Relaxed structures from a DFT study of Ta on Al's site in Al7BN8 (Cm)

They can include metastable forms and reference structures, such as a clean host or a free molecule. Learned potentials proposed many of the starting structures, and made any amorphous part.

A periodic cell (Al41B6N48Ta, charge +1, atomic moments summing to 0.6 μB), relaxed in r2SCAN:
96
Lattice="9.7657 0 0.0055 4.8829 -9.1373 0.0027 -0.0177 0 -10.5579" pbc="T T T"
N 12.874 -6.101 -10.531
N 8.02 -3.035 -10.538
Al 9.893 -3.038 -10.536
N 5.472 -7.613 -9.62
Ta 7.47 -7.582 -9.596
N 10.307 -7.592 -9.632
Al 12.229 -7.583 -9.634
Al 2.485 -4.606 -9.637
N 10.37 -4.583 -9.627
N 5.498 -4.548 -9.636
Al 7.383 -4.508 -9.63
N 5.5 -1.562 -9.628
Al 7.377 -1.562 -9.629
Al 2.49 -1.543 -9.636
N 10.38 -1.482 -9.63
Al 4.952 -4.58 -7.855
Al 4.916 -7.611 -7.804
Al 9.866 -7.622 -7.81
N 12.78 -7.503 -7.799
N 3.034 -4.709 -7.798
Al 9.829 -4.554 -7.849
N 7.915 -4.417 -7.784
N 7.918 -1.653 -7.795
Al 4.952 -1.522 -7.85
Al 9.829 -1.542 -7.844
N 3.031 -1.417 -7.795
N 7.929 -7.822 -7.64
N 5.547 -6.097 -6.996
Al 7.389 -6.064 -6.963
N 10.585 -6.083 -7.006
B 12.215 -6.08 -6.984
Al 2.497 -3.066 -6.975
N 5.702 -3.049 -7.014
B 7.336 -3.042 -6.99
N 10.425 -3.049 -6.988
N 0.812 -0.015 -7.003
N 5.541 -0.013 -6.984
Al 7.379 -0.019 -6.973
B 2.442 -0.066 -6.931
N 12.745 -6.098 -5.402
N 7.862 -3.042 -5.403
N 2.973 -0.038 -5.371
Al 4.879 -6.094 -5.274
N 3.137 -3.058 -5.256
Al 5.011 -3.05 -5.26
Al 9.76 -3.048 -5.273
Al 4.877 -0.015 -5.266
N 8.015 -0.006 -5.251
N 8.021 -6.091 -5.248
Al 9.895 -6.09 -5.246
Al 0.12 -0.012 -5.246
Al 12.257 -7.653 -4.371
N 5.496 -7.595 -4.362
Al 7.375 -7.593 -4.381
N 10.377 -7.643 -4.361
N 5.494 -4.597 -4.365
Al 7.372 -4.591 -4.384
Al 2.496 -4.544 -4.372
N 10.384 -4.545 -4.357
Al 2.489 -1.583 -4.359
N 5.5 -1.508 -4.354
Al 7.379 -1.497 -4.364
N 10.376 -1.556 -4.344
Al 4.954 -7.625 -2.59
Al 9.839 -7.603 -2.588
N 7.918 -4.682 -2.557
Al 9.84 -4.575 -2.587
Al 4.951 -4.548 -2.593
Al 4.96 -1.543 -2.585
Al 9.841 -1.515 -2.572
N 12.806 -7.746 -2.523
N 7.918 -7.494 -2.54
N 3.038 -4.446 -2.523
N 3.042 -1.668 -2.522
N 7.928 -1.39 -2.515
N 5.697 -6.085 -1.758
B 7.332 -6.059 -1.807
Al 2.505 -0.018 -1.754
N 5.721 0 -1.76
B 7.346 -0.001 -1.751
N 5.55 -9.131 -1.705
N 10.429 -6.091 -1.723
Al 12.269 -6.096 -1.712
B 2.459 -3.061 -1.726
N 5.548 -3.048 -1.715
Al 7.388 -3.044 -1.707
N 10.595 -3.047 -1.731
N 7.878 -6.005 -0.262
N 12.735 -9.132 -0.104
N 2.992 -3.065 -0.118
Al 4.99 -6.051 -0.008
Al 9.794 -6.055 -0.01
Al 4.894 -3.049 0
N 3.214 -0.063 -0.019
Al 5.108 -0.035 -0.004
Al 9.746 -0.015 -0.004

A periodic cell (Al41B6N48Ta, charge +2), relaxed in r2SCAN:
96
Lattice="9.7657 0 0.0055 4.8829 -9.1373 0.0027 -0.0177 0 -10.5579" pbc="T T T"
Al 4.859 -3.037 -10.551
N 12.897 -6.114 -10.51
N 8.013 -3.057 -10.535
Al 9.887 -3.049 -10.53
N 3.144 -0.018 -10.548
Al 5.012 -0.015 -10.549
Al 12.231 -7.66 -9.75
N 5.581 -7.644 -9.768
Al 7.486 -7.634 -9.704
Al 7.361 -4.538 -9.652
Al 7.363 -1.574 -9.659
N 10.36 -7.586 -9.626
Al 2.473 -4.615 -9.634
N 5.465 -4.55 -9.619
N 10.37 -4.592 -9.616
Al 2.486 -1.485 -9.643
N 5.49 -1.547 -9.628
N 10.358 -1.48 -9.618
N 12.963 -7.929 -8.051
Ta 5.045 -7.702 -7.912
Al 9.8 -4.535 -7.862
Al 9.782 -1.614 -7.862
Al 4.963 -1.499 -7.857
N 7.88 -7.725 -7.797
Al 9.867 -7.604 -7.838
Al 4.93 -4.518 -7.849
N 7.897 -4.461 -7.803
N 7.89 -1.749 -7.793
N 3.053 -1.375 -7.788
N 2.998 -4.671 -7.728
N 10.428 -9.12 -6.984
Al 7.41 -6.062 -6.96
N 5.522 -6.043 -6.967
N 10.608 -6.028 -6.966
B 7.326 -3.064 -6.997
N 10.418 -3.06 -6.973
N 5.687 -3.037 -7.001
N 0.873 -0.118 -6.958
B 2.529 -0.056 -6.958
Al 7.372 -0.132 -6.985
Al 2.484 -2.972 -6.946
B 12.079 -5.678 -6.758
N 7.877 -9.135 -5.396
N 12.714 -6.014 -5.397
N 7.853 -3.05 -5.397
Al 9.773 -9.13 -5.259
N 12.894 -9.131 -5.267
Al 9.746 -3.048 -5.256
N 8.001 -6.082 -5.242
Al 9.864 -6.076 -5.2
Al 4.855 -6.049 -5.227
N 3.129 -3.025 -5.236
Al 5.006 -3.024 -5.242
Al 0.106 -0.026 -5.194
N 5.481 -7.576 -4.385
Al 7.374 -7.579 -4.359
N 10.373 -7.627 -4.353
Al 12.238 -7.64 -4.372
Al 7.371 -1.497 -4.361
N 5.49 -4.571 -4.349
Al 7.37 -4.585 -4.349
Al 2.476 -4.47 -4.294
N 10.372 -4.531 -4.329
N 10.386 -1.56 -4.342
Al 2.5 -1.543 -4.34
N 5.496 -1.485 -4.349
Al 4.955 -7.619 -2.591
Al 9.844 -7.602 -2.568
Al 9.833 -4.576 -2.553
Al 4.961 -4.537 -2.571
Al 4.958 -1.533 -2.57
Al 9.839 -1.529 -2.575
N 12.81 -7.726 -2.545
N 7.924 -7.487 -2.524
N 7.921 -4.697 -2.517
N 3.047 -4.431 -2.487
N 3.043 -1.655 -2.507
N 7.925 -1.409 -2.539
N 5.715 -6.082 -1.762
N 0.671 -0.002 -1.756
B 7.349 -6.082 -1.739
N 10.438 -6.09 -1.707
Al 12.275 -6.092 -1.701
B 2.457 -3.041 -1.702
N 5.548 -3.039 -1.7
Al 7.386 -3.047 -1.701
N 10.597 -3.044 -1.717
Al 2.51 -0.003 -1.713
N 5.712 0.001 -1.746
B 7.341 -0.031 -1.748
N 7.864 -0.041 -0.199
N 7.885 -6.074 -0.134
N 2.978 -3.052 -0.085
Al 9.751 -0.046 -0.07
Al 5.02 -6.053 -0.036
Al 9.78 -6.074 -0.002

A periodic cell (Al41B6N48Ta), relaxed in r2SCAN:
96
Lattice="9.7657 0 0.0055 4.8829 -9.1373 0.0027 -0.0177 0 -10.5579" pbc="T T T"
Al 5.016 -0.013 -10.553
N 12.894 -6.095 -10.542
N 8.013 -3.056 -10.546
Al 9.891 -3.052 -10.528
N 3.141 -0.018 -10.547
N 5.55 -7.642 -9.759
Al 7.465 -7.643 -9.682
N 10.353 -7.589 -9.65
Al 12.233 -7.588 -9.657
Al 2.479 -4.597 -9.645
N 5.481 -4.553 -9.631
N 10.367 -4.597 -9.632
Al 7.367 -4.542 -9.645
N 5.485 -1.556 -9.648
Al 7.358 -1.578 -9.646
Al 2.498 -1.494 -9.628
N 10.383 -1.508 -9.627
Ta 4.998 -7.783 -7.919
Al 9.806 -4.526 -7.855
Al 5.004 -1.51 -7.853
Al 9.701 -1.478 -7.869
N 7.913 -7.735 -7.809
Al 9.874 -7.604 -7.849
N 12.701 -7.3 -7.771
N 3.007 -4.631 -7.803
Al 4.912 -4.566 -7.849
N 7.89 -4.484 -7.807
N 7.82 -1.8 -7.791
N 3.092 -1.383 -7.787
Al 12.384 -9.133 -7.094
N 10.49 -9.122 -7.014
Al 7.379 -6.094 -6.971
N 10.549 -6.037 -7.005
B 12.186 -6.009 -7.012
N 5.671 -3.071 -7.004
B 7.295 -3.08 -7.015
Al 2.47 -3 -6.984
N 10.389 -2.997 -7.011
B 2.56 -0.061 -6.951
N 5.499 -6.07 -6.938
N 0.989 -0.101 -6.904
N 12.729 -6.059 -5.379
N 7.855 -3.065 -5.396
N 3.053 -0.006 -5.381
Al 9.827 -9.135 -5.291
N 12.927 -9.134 -5.294
Al 9.889 -6.078 -5.253
N 3.123 -3.039 -5.257
Al 4.999 -3.048 -5.256
Al 9.753 -3.041 -5.287
Al 4.849 -6.075 -5.228
N 8.009 -6.096 -5.249
Al 0.141 -0.028 -5.203
N 5.509 -7.593 -4.355
Al 7.397 -7.591 -4.365
N 10.393 -7.628 -4.365
Al 12.268 -7.641 -4.393
Al 7.373 -4.601 -4.364
Al 2.48 -4.521 -4.362
N 10.369 -4.532 -4.353
Al 2.516 -1.555 -4.358
N 5.513 -1.502 -4.365
Al 7.389 -1.497 -4.399
N 5.493 -4.583 -4.342
N 10.397 -1.566 -4.333
Al 4.958 -7.634 -2.578
Al 9.846 -7.605 -2.59
Al 9.84 -4.578 -2.579
Al 4.953 -4.545 -2.58
Al 4.965 -1.536 -2.589
Al 9.841 -1.527 -2.572
N 12.809 -7.742 -2.539
N 7.927 -7.495 -2.52
N 7.924 -4.703 -2.522
N 3.039 -4.437 -2.518
N 3.049 -1.653 -2.519
N 7.925 -1.406 -2.543
N 5.711 -6.085 -1.757
N 5.704 0 -1.758
B 7.35 -6.088 -1.737
N 10.432 -6.092 -1.723
Al 12.27 -6.096 -1.717
N 10.594 -3.051 -1.725
B 2.461 -3.049 -1.716
N 5.548 -3.043 -1.711
Al 7.388 -3.049 -1.713
N 0.657 -0.011 -1.717
Al 2.502 -0.01 -1.706
B 7.33 -0.009 -1.742
N 7.831 -0.013 -0.168
N 7.878 -6.085 -0.136
N 2.987 -3.049 -0.119
Al 5.014 -6.055 -0.027
Al 9.778 -6.08 -0.009
Al 4.881 -3.047 0.002
Al 9.716 -0.06 -0.011

A periodic cell (Al41B6N48Ta, atomic moments summing to 1.2 μB), relaxed in r2SCAN:
96
Lattice="9.7657 0 0.0055 4.8829 -9.1373 0.0027 -0.0177 0 -10.5579" pbc="T T T"
N 3.153 -0.016 -10.551
Al 5.026 -0.007 -10.552
N 12.908 -6.098 -10.532
N 8.017 -3.047 -10.543
Al 9.894 -3.047 -10.532
N 5.597 -7.637 -9.788
Al 7.465 -7.634 -9.691
Al 7.372 -4.537 -9.654
Al 7.371 -1.56 -9.655
N 10.365 -7.589 -9.646
Al 12.261 -7.592 -9.636
Al 2.487 -4.603 -9.643
N 10.374 -4.593 -9.632
N 5.488 -4.546 -9.642
N 5.496 -1.552 -9.645
Al 2.497 -1.488 -9.64
N 10.377 -1.495 -9.629
Ta 4.934 -7.767 -7.91
Al 9.859 -7.609 -7.852
Al 4.921 -4.55 -7.866
Al 9.81 -4.546 -7.858
Al 4.986 -1.506 -7.86
Al 9.768 -1.549 -7.861
N 7.904 -7.736 -7.81
N 12.649 -7.335 -7.756
N 3.013 -4.652 -7.799
N 7.896 -4.459 -7.81
N 7.867 -1.722 -7.794
N 3.078 -1.398 -7.794
N 10.451 -9.128 -7
Al 12.317 -9.122 -7.018
N 5.5 -6.053 -6.972
Al 7.376 -6.088 -6.983
N 10.536 -6.048 -6.995
B 12.161 -6.037 -6.99
B 7.312 -3.053 -7.011
Al 2.483 -3.024 -6.982
N 5.688 -3.049 -7.013
N 10.406 -3.042 -6.996
B 2.529 -0.072 -6.963
N 0.952 -0.136 -6.94
N 12.728 -6.066 -5.371
N 7.858 -3.055 -5.4
N 3.026 -0.01 -5.388
N 12.906 -9.135 -5.26
N 8 -6.094 -5.257
Al 9.755 -3.051 -5.278
N 3.127 -3.044 -5.256
Al 5.002 -3.044 -5.261
Al 4.916 0 -5.281
Al 4.853 -6.076 -5.246
Al 9.877 -6.081 -5.246
Al 0.126 -0.032 -5.221
N 5.501 -7.596 -4.372
Al 7.387 -7.591 -4.371
N 10.382 -7.631 -4.36
Al 12.258 -7.638 -4.371
N 5.494 -4.583 -4.354
Al 7.373 -4.599 -4.368
Al 2.483 -4.526 -4.355
Al 2.508 -1.558 -4.359
N 5.505 -1.502 -4.362
Al 7.38 -1.499 -4.379
N 10.37 -4.538 -4.348
N 10.39 -1.568 -4.34
Al 4.964 -7.634 -2.584
Al 9.844 -7.603 -2.584
Al 9.843 -4.579 -2.573
Al 4.957 -4.546 -2.584
Al 4.962 -1.535 -2.586
Al 9.842 -1.526 -2.573
N 12.813 -7.741 -2.531
N 7.927 -7.492 -2.526
N 7.928 -4.697 -2.528
N 3.043 -4.438 -2.515
N 3.048 -1.655 -2.521
N 7.926 -1.407 -2.538
N 5.719 -6.083 -1.768
N 5.709 0 -1.758
B 7.355 -6.084 -1.741
N 10.441 -6.093 -1.721
Al 12.28 -6.098 -1.705
N 10.597 -3.05 -1.727
B 2.463 -3.049 -1.717
N 5.551 -3.043 -1.715
Al 7.391 -3.047 -1.71
N 0.662 -0.014 -1.729
Al 2.504 -0.008 -1.707
B 7.336 -0.007 -1.739
N 7.842 -0.01 -0.167
N 7.897 -6.072 -0.145
N 2.988 -3.047 -0.117
Al 5.035 -6.068 -0.027
Al 9.79 -6.082 -0.007
Al 4.885 -3.043 -0.002
Al 9.734 -0.013 -0.01

A periodic cell (Al41B6N48Ta, charge -2), relaxed in r2SCAN:
96
Lattice="9.7657 0 0.0055 4.8829 -9.1373 0.0027 -0.0177 0 -10.5579" pbc="T T T"
Al 14.528 -9.119 -10.491
Al 5.023 -6.092 -10.541
Al 9.791 -6.093 -10.535
N 12.909 -6.127 -10.506
Al 4.87 -3.042 -10.536
N 8.007 -3.04 -10.526
Al 9.884 -3.034 -10.499
N 3.164 -0.017 -10.525
Al 5.047 -0.012 -10.545
N 5.639 -7.634 -9.753
Al 12.325 -7.706 -9.596
Al 7.48 -7.639 -9.632
N 10.403 -7.602 -9.64
Al 2.488 -4.623 -9.613
N 10.371 -4.59 -9.609
N 5.484 -4.549 -9.626
Al 7.369 -4.536 -9.633
N 5.511 -1.555 -9.639
Al 2.484 -1.48 -9.605
Al 7.408 -1.508 -9.615
N 10.368 -1.491 -9.605
Ta 4.71 -7.833 -7.97
N 8.002 -7.738 -7.774
Al 9.958 -7.591 -7.827
N 2.998 -4.585 -7.774
Al 4.909 -4.609 -7.842
N 7.879 -4.524 -7.794
Al 9.785 -4.498 -7.833
N 7.805 -1.89 -7.754
Al 5.017 -1.516 -7.847
N 3.106 -1.377 -7.78
Al 9.686 -1.428 -7.827
N 12.579 -7.187 -7.69
Al 7.524 -0.058 -7.107
N 5.488 -6.116 -6.969
Al 7.343 -6.143 -6.968
N 5.65 -3.099 -6.994
B 7.278 -3.13 -7.021
Al 2.457 -2.966 -6.969
N 10.375 -2.975 -6.986
B 2.553 -0.001 -6.968
N 5.629 -0.003 -6.998
N 10.506 -5.98 -6.949
B 12.132 -5.968 -6.947
N 1.015 -0.062 -6.946
N 7.844 -3.093 -5.368
N 7.94 -9.131 -5.346
Al 9.826 -9.135 -5.286
Al 4.856 -6.096 -5.254
N 12.723 -6.027 -5.323
Al 4.977 -3.062 -5.252
Al 9.74 -3.033 -5.265
Al 0.127 -0.014 -5.265
N 8.012 -0.005 -5.266
N 7.978 -6.1 -5.227
Al 9.85 -6.061 -5.219
N 3.101 -3.028 -5.231
N 10.38 -7.618 -4.36
Al 12.259 -7.632 -4.395
N 5.494 -1.517 -4.365
Al 7.372 -1.513 -4.405
N 5.499 -7.604 -4.345
Al 7.38 -7.598 -4.343
N 5.473 -4.596 -4.33
Al 7.352 -4.609 -4.34
Al 2.47 -4.509 -4.319
N 10.355 -4.519 -4.316
Al 2.498 -1.533 -4.345
N 10.383 -1.543 -4.332
N 12.804 -7.73 -2.564
Al 4.952 -7.644 -2.566
Al 9.839 -7.603 -2.583
Al 4.947 -4.558 -2.559
Al 4.945 -1.545 -2.59
Al 9.828 -1.513 -2.56
N 7.913 -1.439 -2.581
N 7.923 -7.493 -2.497
N 7.92 -4.705 -2.499
Al 9.835 -4.575 -2.542
N 3.033 -4.434 -2.478
N 3.033 -1.65 -2.499
N 5.674 -0.011 -1.785
B 7.318 -0.037 -1.788
N 5.713 -6.088 -1.738
B 7.355 -6.09 -1.708
N 10.44 -6.097 -1.706
Al 12.283 -6.12 -1.68
B 2.455 -3.048 -1.685
N 5.54 -3.046 -1.702
Al 7.385 -3.042 -1.694
N 10.585 -3.044 -1.702
N 0.641 -0.013 -1.685
Al 2.483 -0.004 -1.666
N 7.792 -0.046 -0.325
N 7.913 -6.076 -0.122
N 2.985 -3.049 -0.095

A periodic cell (Al41B6N48Ta, charge -2, atomic moments summing to 1.3 μB), relaxed in r2SCAN:
96
Lattice="9.7657 0 0.0055 4.8829 -9.1373 0.0027 -0.0177 0 -10.5579" pbc="T T T"
Al 9.779 -6.099 -10.543
N 12.902 -6.117 -10.51
Al 9.892 -3.062 -10.517
Al 4.882 -3.039 -10.539
N 8.013 -3.04 -10.522
N 3.162 -0.02 -10.528
Al 5.038 -0.014 -10.544
Al 9.685 -0.012 -10.465
N 5.615 -7.602 -9.792
Al 12.293 -7.679 -9.595
Al 7.456 -7.645 -9.639
N 10.379 -7.604 -9.644
Al 2.488 -4.618 -9.617
N 10.371 -4.607 -9.615
N 5.484 -4.541 -9.624
Al 7.369 -4.536 -9.629
N 5.513 -1.551 -9.633
Al 2.505 -1.5 -9.622
Al 7.417 -1.505 -9.599
N 10.414 -1.547 -9.645
Ta 4.733 -7.794 -7.968
Al 9.726 -1.423 -7.885
N 7.969 -7.75 -7.779
Al 9.933 -7.593 -7.829
N 3.002 -4.607 -7.777
Al 4.917 -4.588 -7.835
N 7.885 -4.505 -7.793
Al 9.786 -4.503 -7.839
Al 4.995 -1.519 -7.847
N 3.088 -1.388 -7.784
N 12.513 -7.232 -7.689
N 7.827 -1.855 -7.735
Al 7.461 -0.03 -7.098
N 5.529 -6.072 -6.951
Al 7.367 -6.135 -6.967
N 10.497 -5.985 -6.953
B 12.123 -5.981 -6.952
N 5.663 -3.08 -6.991
B 7.296 -3.111 -7.003
Al 2.459 -2.983 -6.975
N 10.381 -2.984 -6.998
B 2.512 -0.022 -6.961
N 5.58 -0.008 -6.991
N 0.966 -0.094 -6.89
N 7.85 -3.086 -5.365
Al 9.806 -9.135 -5.276
N 12.902 -9.136 -5.274
Al 4.862 -6.084 -5.253
N 12.726 -6.036 -5.334
Al 4.985 -3.051 -5.251
Al 9.747 -3.032 -5.276
N 3.041 -0.001 -5.348
N 7.988 -6.101 -5.221
Al 9.854 -6.066 -5.222
N 3.108 -3.031 -5.236
Al 0.132 -0.016 -5.229
N 10.382 -7.622 -4.355
Al 12.262 -7.633 -4.39
N 5.501 -1.509 -4.357
Al 7.381 -1.506 -4.4
N 5.494 -7.592 -4.333
Al 7.375 -7.597 -4.345
N 5.48 -4.584 -4.332
Al 7.359 -4.606 -4.343
Al 2.476 -4.515 -4.331
N 10.363 -4.523 -4.327
N 10.381 -1.556 -4.316
Al 2.495 -1.542 -4.344
N 12.804 -7.733 -2.554
Al 4.952 -7.643 -2.554
Al 9.838 -7.608 -2.579
Al 9.837 -4.579 -2.556
Al 4.951 -4.55 -2.566
Al 4.95 -1.539 -2.584
N 7.918 -1.428 -2.566
N 7.921 -7.495 -2.499
N 7.923 -4.701 -2.501
N 3.038 -4.44 -2.491
N 3.038 -1.654 -2.502
Al 9.832 -1.518 -2.549
N 5.714 -6.077 -1.751
N 5.686 -0.008 -1.773
B 7.331 -0.028 -1.763
B 7.354 -6.087 -1.71
N 10.437 -6.098 -1.711
Al 12.279 -6.117 -1.684
B 2.465 -3.057 -1.693
N 10.594 -3.058 -1.715
N 5.548 -3.042 -1.705
Al 7.39 -3.038 -1.69
N 0.643 -0.016 -1.681
Al 2.484 -0.008 -1.669
N 7.815 -0.033 -0.283
N 7.904 -6.077 -0.123
N 3.004 -3.062 -0.108
Al 5.032 -6.066 -0.007

A periodic cell (Al41B6N48Ta, charge -4), relaxed in r2SCAN:
96
Lattice="9.7657 0 0.0055 4.8829 -9.1373 0.0027 -0.0177 0 -10.5579" pbc="T T T"
Al 4.998 -6.078 -10.545
Al 9.777 -6.098 -10.543
N 12.885 -6.137 -10.493
Al 9.86 -3.05 -10.504
Al 4.861 -3.034 -10.546
N 7.985 -3.025 -10.513
N 5.614 -7.633 -9.783
Al 7.462 -7.637 -9.718
Al 2.483 -1.482 -9.691
Al 12.321 -7.725 -9.601
N 10.403 -7.61 -9.649
Al 2.474 -4.638 -9.585
N 10.355 -4.599 -9.596
N 5.467 -4.539 -9.615
Al 7.353 -4.517 -9.605
N 5.517 -1.544 -9.647
Al 7.416 -1.479 -9.61
N 10.36 -1.498 -9.635
Ta 4.687 -7.826 -7.982
N 7.987 -7.718 -7.872
Al 5.002 -1.509 -7.861
N 3.094 -1.393 -7.877
Al 9.94 -7.596 -7.841
Al 4.9 -4.602 -7.829
N 7.868 -4.521 -7.767
Al 9.775 -4.504 -7.822
Al 9.691 -1.438 -7.849
N 12.566 -7.177 -7.677
N 2.989 -4.579 -7.746
N 7.813 -1.888 -7.745
Al 7.509 -0.051 -7.111
B 2.555 -0.001 -7.055
Al 7.344 -6.176 -6.958
N 5.487 -6.11 -6.969
N 5.645 -3.09 -6.991
B 7.288 -3.131 -7.003
N 10.377 -2.977 -6.994
Al 2.463 -2.93 -6.958
N 0.987 -0.07 -7.009
N 5.619 -0.002 -7
N 10.493 -5.983 -6.944
B 12.133 -5.961 -6.928
N 7.931 -9.127 -5.597
N 7.854 -3.103 -5.37
Al 9.779 -9.134 -5.27
N 12.727 -6.011 -5.323
Al 9.76 -3.026 -5.261
Al 0.156 -0.014 -5.276
N 8.027 -0.002 -5.279
N 7.968 -6.151 -5.206
Al 4.872 -6.102 -5.245
Al 9.833 -6.069 -5.213
Al 4.965 -3.052 -5.246
N 3.094 -2.973 -5.211
N 5.518 -7.61 -4.359
N 10.395 -7.612 -4.369
Al 12.268 -7.629 -4.394
N 5.511 -1.521 -4.374
Al 7.382 -1.512 -4.405
Al 7.451 -7.752 -4.264
N 5.47 -4.59 -4.331
Al 7.353 -4.634 -4.335
Al 2.474 -4.478 -4.311
N 10.353 -4.523 -4.318
N 10.404 -1.54 -4.348
Al 2.57 -1.377 -4.262
Al 9.749 -7.656 -2.604
N 12.826 -7.747 -2.567
Al 4.992 -7.632 -2.577
Al 4.927 -4.535 -2.558
Al 4.853 -1.491 -2.612
Al 9.869 -1.526 -2.574
N 7.939 -1.426 -2.587
N 7.907 -4.627 -2.497
Al 9.815 -4.598 -2.542
N 3.022 -4.513 -2.474
N 7.875 -7.266 -2.402
N 2.982 -1.879 -2.398
Al 2.563 -0.005 -1.9
N 5.712 -0.011 -1.78
B 7.344 -0.031 -1.799
Al 12.265 -6.164 -1.682
N 10.422 -6.13 -1.715
N 5.68 -6.042 -1.726
B 7.354 -6.013 -1.692
B 2.455 -3.121 -1.67
N 10.553 -3.091 -1.689
N 5.524 -3.011 -1.713
Al 7.368 -2.995 -1.695
N 0.68 -0.015 -1.724
N 7.829 -0.041 -0.336
N 7.901 -6.017 -0.086
N 2.976 -3.105 -0.06
N 3.174 -0.015 -0.07
Al 14.588 -9.126 0.006
Al 5.049 -0.012 -0.014

A periodic cell (Al41B6N48Ta, charge -4, atomic moments summing to 1.3 μB), relaxed in r2SCAN:
96
Lattice="9.7657 0 0.0055 4.8829 -9.1373 0.0027 -0.0177 0 -10.5579" pbc="T T T"
N 12.88 -6.127 -10.497
Al 9.869 -3.075 -10.521
Al 4.874 -3.03 -10.549
N 7.992 -3.022 -10.509
Al 9.722 -0.012 -10.523
N 5.601 -7.599 -9.825
Al 7.446 -7.64 -9.722
N 10.38 -7.611 -9.65
Al 2.503 -1.503 -9.703
N 10.405 -1.549 -9.67
Al 12.293 -7.698 -9.591
Al 2.476 -4.631 -9.592
N 10.359 -4.614 -9.604
N 5.47 -4.532 -9.614
Al 7.356 -4.517 -9.605
N 5.519 -1.54 -9.639
Al 7.425 -1.473 -9.594
Ta 4.72 -7.791 -7.993
N 7.956 -7.73 -7.871
Al 4.98 -1.513 -7.86
N 3.075 -1.405 -7.875
Al 9.728 -1.438 -7.903
Al 9.916 -7.599 -7.84
N 2.995 -4.606 -7.752
Al 4.911 -4.584 -7.825
N 7.878 -4.501 -7.77
Al 9.779 -4.51 -7.829
N 12.505 -7.227 -7.674
N 7.833 -1.855 -7.728
Al 7.445 -0.023 -7.1
Al 7.368 -6.165 -6.961
N 5.526 -6.078 -6.96
N 5.657 -3.074 -6.99
B 7.306 -3.114 -6.986
Al 2.464 -2.952 -6.967
N 10.383 -2.988 -7.005
B 2.511 -0.023 -7.048
N 5.569 -0.009 -6.99
N 10.487 -5.988 -6.948
B 12.127 -5.977 -6.931
N 0.933 -0.101 -6.95
N 7.905 -9.136 -5.591
N 7.86 -3.095 -5.366
Al 9.754 -9.135 -5.254
N 12.913 -9.133 -5.285
N 12.733 -6.022 -5.333
Al 9.766 -3.024 -5.271
Al 4.88 -6.094 -5.248
N 7.978 -6.149 -5.203
Al 9.839 -6.072 -5.216
N 3.101 -2.98 -5.218
Al 4.973 -3.043 -5.247
Al 0.158 -0.017 -5.243
N 10.396 -7.613 -4.368
Al 12.267 -7.63 -4.388
N 5.517 -1.517 -4.37
Al 7.388 -1.505 -4.399
Al 7.445 -7.747 -4.264
N 5.512 -7.6 -4.346
N 5.476 -4.58 -4.336
Al 7.359 -4.63 -4.337
Al 2.478 -4.487 -4.323
N 10.359 -4.526 -4.328
N 10.402 -1.551 -4.331
Al 2.566 -1.389 -4.264
Al 9.742 -7.668 -2.606
N 12.828 -7.746 -2.558
Al 4.992 -7.63 -2.563
Al 9.816 -4.602 -2.554
Al 4.93 -4.525 -2.566
Al 4.854 -1.477 -2.611
Al 9.873 -1.531 -2.561
N 7.944 -1.413 -2.572
N 7.908 -4.623 -2.498
N 3.025 -4.516 -2.487
N 7.868 -7.267 -2.402
N 2.983 -1.883 -2.405
Al 2.568 -0.009 -1.898
N 5.726 -0.007 -1.765
B 7.355 -0.021 -1.776
Al 12.261 -6.16 -1.686
N 10.417 -6.135 -1.723
N 5.681 -6.028 -1.74
B 7.35 -6.008 -1.693
B 2.461 -3.131 -1.677
N 10.561 -3.106 -1.7
N 5.529 -3.003 -1.718
Al 7.372 -2.99 -1.693
N 0.683 -0.017 -1.717
N 7.848 -0.027 -0.297
N 7.895 -6.018 -0.089
N 2.997 -3.116 -0.074
N 3.175 -0.018 -0.068
Al 5.009 -6.053 -0.011
Al 9.787 -6.104 0.006
Al 5.045 -0.013 -0.012
